Relaxed crystal structures

Mg(IO3)2 (P21), relaxed in PBE0:
{"group": "P2_1", "cell": {"a": 5.503, "b": 5.354, "c": 9.385, "beta": 90.31}, "sites": [["Mg", "2a", 0.2304, 0, 0.246], ["I", "2a", 0.2644, 0.5769, 0.5639], ["I", "2a", 0.2747, 0.1073, 0.898], ["O", "2a", 0.0114, 0.2238, 0.3757], ["O", "2a", 0.0932, 0.2929, 0.7777], ["O", "2a", 0.1557, 0.2103, 0.0657], ["O", "2a", 0.3343, 0.7823, 0.4179], ["O", "2a", 0.4488, 0.7878, 0.1041], ["O", "2a", 0.4721, 0.713, 0.6912]]}

MgP2O6 (C2/c), relaxed in PBE0:
{"group": "C2/c", "cell": {"a": 11.835, "b": 8.282, "c": 10.019, "beta": 119}, "sites": [["Mg", "4e", 0, 0.0504, 0.25], ["Mg", "4d", 0.25, 0.25, 0.5], ["P", "8f", 0.0064, 0.2618, 0.9758], ["P", "8f", 0.1963, 0.4887, 0.1942], ["O", "8f", 0.9497, 0.2394, 0.0805], ["O", "8f", 0.0263, 0.1204, 0.902], ["O", "8f", 0.1403, 0.3543, 0.064], ["O", "8f", 0.0783, 0.6081, 0.1514], ["O", "8f", 0.2972, 0.5764, 0.1724], ["O", "8f", 0.2317, 0.4178, 0.3436]]}

BeP2O6 (P43212), relaxed in PBE0:
{"group": "P4_32_12", "cell": {"a": 7.301, "c": 8.113}, "sites": [["Be", "4a", 0.0796, 0.0796, 0], ["P", "8b", 0.1234, 0.6761, 0.0013], ["O", "8b", 0.061, 0.3887, 0.4156], ["O", "8b", 0.1081, 0.8697, 0.0524], ["O", "8b", 0.1207, 0.2154, 0.1531]]}

B2SO6 (P43212), relaxed in PBE0:
{"group": "P4_32_12", "cell": {"a": 6.682, "c": 8.554}, "sites": [["S", "4a", 0.0547, 0.0547, 0], ["B", "8b", 0.1239, 0.6201, -0.0624], ["O", "8b", -0.0104, 0.3991, 0.3076], ["O", "8b", 0.0966, 0.843, 0.0217], ["O", "8b", 0.1364, 0.1504, 0.1434]]}

B2SO6 (I-42d), relaxed in PBE0:
{"group": "I-42d", "cell": {"a": 4.273, "c": 19.676}, "sites": [["S", "4a", 0, 0, 0], ["B", "8c", 0, 0, 0.3414], ["O", "8d", 0.6341, 0.25, 0.125], ["O", "16e", 0.249, 0.1435, 0.0411]]}

B2SO6 (P6/mcc), relaxed in PBE0:
{"group": "P6/mcc", "cell": {"a": 10.595, "c": 8.12}, "sites": [["S", "6f", 0.5, 0, 0.25], ["B", "12l", 0.6424, 0.1916, 0], ["O", "12l", 0.6911, 0.4741, 0], ["O", "24m", 0.6299, 0.0896, 0.1483]]}

B2SO6 (Fdd2), relaxed in PBE0:
{"group": "Fdd2", "cell": {"a": 18.177, "b": 6.057, "c": 6.542}, "sites": [["S", "8a", 0, 0, 0], ["B", "16b", 0.0917, 0.2369, 0.7506], ["O", "16b", 0.0183, 0.1951, 0.876], ["O", "16b", 0.0649, 0.9476, 0.1242], ["O", "16b", 0.1482, 0.3077, 0.8739]]}

BeP2O6 (Ibam), relaxed in PBE0:
{"group": "Ibam", "cell": {"a": 10.555, "b": 4.687, "c": 8.825}, "sites": [["Be", "4a", 0, 0, 0.25], ["P", "8j", 0.1605, 0.1497, 0], ["O", "8j", 0.2856, 0.3327, 0], ["O", "16k", 0.0904, 0.1961, 0.1438]]}

BeP2O6 (Fdd2), relaxed in PBE0:
{"group": "Fdd2", "cell": {"a": 19.708, "b": 6.581, "c": 6.998}, "sites": [["Be", "8a", 0, 0, 0], ["P", "16b", 0.0797, 0.2666, 0.7578], ["O", "16b", 0.0215, 0.1918, 0.8718], ["O", "16b", 0.0655, 0.9388, 0.127], ["O", "16b", 0.1407, 0.3265, 0.8951]]}

La2O2(SO4) (C2/c), relaxed in PBE0:
{"group": "C2/c", "cell": {"a": 14.399, "b": 4.287, "c": 8.388, "beta": 107.08}, "sites": [["La", "8f", 0.1678, 0.4946, 0.0838], ["S", "4e", 0, 0.0593, 0.25], ["O", "8f", 0.2475, 0.9872, 0.1238], ["O", "8f", 0.9991, 0.2618, 0.1066], ["O", "8f", 0.0884, 0.868, 0.2932]]}

BeP2O6 (C2), relaxed in PBE0:
{"group": "C2", "cell": {"a": 8.467, "b": 4.611, "c": 5.229, "beta": 89.77}, "sites": [["Be", "2a", 0, 0.46, 0], ["P", "4c", 0.2648, 0.253, 0.3184], ["O", "4c", 0.1334, 0.2612, 0.1321], ["O", "4c", 0.421, 0.1563, 0.2226], ["O", "4c", 0.2895, 0.5618, 0.4444]]}

Mg(NO3)2 (Pa-3), relaxed in PBE0:
{"group": "Pa-3", "cell": {"a": 7.599}, "sites": [["Mg", "4a", 0, 0, 0], ["N", "8c", 0.3245, 0.3245, 0.3245], ["O", "24d", 0.3289, 0.437, 0.2073]]}

BeP2O6 (P43212), relaxed in PBE0:
{"group": "P4_32_12", "cell": {"a": 4.743, "c": 19.717}, "sites": [["Be", "4a", 0.309, 0.309, 0], ["P", "8b", 0.2056, 0.8182, 0.0801], ["O", "8b", 0.2324, 0.1243, 0.0663], ["O", "8b", 0.2626, 0.6319, 0.0214], ["O", "8b", 0.3937, 0.7376, 0.1436]]}

ZnP2O6 (C2/c), relaxed in PBE0:
{"group": "C2/c", "cell": {"a": 11.885, "b": 8.309, "c": 10.02, "beta": 118.84}, "sites": [["Zn", "4e", 0, 0.0476, 0.25], ["Zn", "4d", 0.25, 0.25, 0.5], ["P", "8f", 0.0076, 0.2621, 0.9773], ["P", "8f", 0.1953, 0.4909, 0.1945], ["O", "8f", 0.9512, 0.2392, 0.0822], ["O", "8f", 0.0306, 0.1214, 0.9057], ["O", "8f", 0.1397, 0.3568, 0.0648], ["O", "8f", 0.0781, 0.6106, 0.1511], ["O", "8f", 0.2965, 0.5781, 0.1732], ["O", "8f", 0.2312, 0.4223, 0.3446]]}
